Relaxed surfaces of Si2As5Cd6Cl5 (C2)

Miller indices refer to the conventional cell with roughly a = 12.4 Å, b = 5.9 Å, c = 13.0 Å, beta = 92.6°. A slab's termination, or an adsorbate's site, needn't be the most stable one. Unless it was free, the lattice is the bulk crystal's, which may come from another functional.

A (001) slab (10 As, 12 Cd, 10 Cl and 4 Si atoms), relaxed in r2SCAN+rVV10:
36
Lattice="5.9853 0 0 0 12.5808 0 0 0 26.3227" pbc="T T F"
Cl 5.73 8.925 6.984
Cl 5.376 5.301 7.844
Cl 2.666 11.991 7.919
Cd 4.197 10.086 8.346
Cl 5.74 1.641 9.13
Cd 0.923 3.9 9.098
Cl 2.658 8.031 9.153
Cd 4.38 6.338 9.958
Cd 1.36 12.229 10.047
As 5.592 10.441 10.575
As 2.846 4.323 10.662
Cd 4.414 2.325 11.357
Cd 1.446 8.761 11.375
As 3.01 0.226 12.018
As 0.07 6.57 11.998
Si 4.571 11.076 12.542
Si 1.582 4.792 12.568
As 0.319 2.848 13.12
As 3.312 9.158 13.203
Si 1.579 0.93 13.781
Si 4.574 7.214 13.755
As 3.062 5.436 14.325
As 0.017 11.78 14.305
Cd 4.439 3.245 14.947
Cd 1.421 9.681 14.965
As 2.6 1.565 15.747
As 5.838 7.683 15.661
Cd 4.352 12.358 16.276
Cd 1.388 5.668 16.364
Cl 5.651 3.975 17.17
Cd 3.915 8.106 17.225
Cl 2.748 10.365 17.192
Cd 1.205 1.92 17.977
Cl 5.659 0.015 18.403
Cl 2.383 6.705 18.479
Cl 2.738 3.081 19.339

A (001) slab (5 As, 6 Cd, 5 Cl and 2 Si atoms), relaxed in r2SCAN+rVV10 with the first 7 atoms held:
18
Lattice="5.9853 0 0 -2.9926 6.2904 0 0 0 25.5533" pbc="T T F"
As 2.672 4.255 10.61
Cd 4.444 2.463 11.29
As 3.085 0.315 12.054
Si 1.545 4.77 12.556
As 0.269 2.858 13.161
Si 1.545 0.946 13.766
As 3.085 5.401 14.269
Cl 3.09 2.933 7.118
Cl -0.252 5.681 7.98
Cd 1.278 3.794 8.337
Cl -0.15 1.734 9.252
Cd -1.581 6.079 10.03
Cd -1.548 3.293 14.957
As 2.754 1.421 15.721
Cd 1.359 5.732 16.2
Cd 0.83 1.676 17.301
Cl -0.295 3.983 17.313
Cl 5.321 0.2 18.525
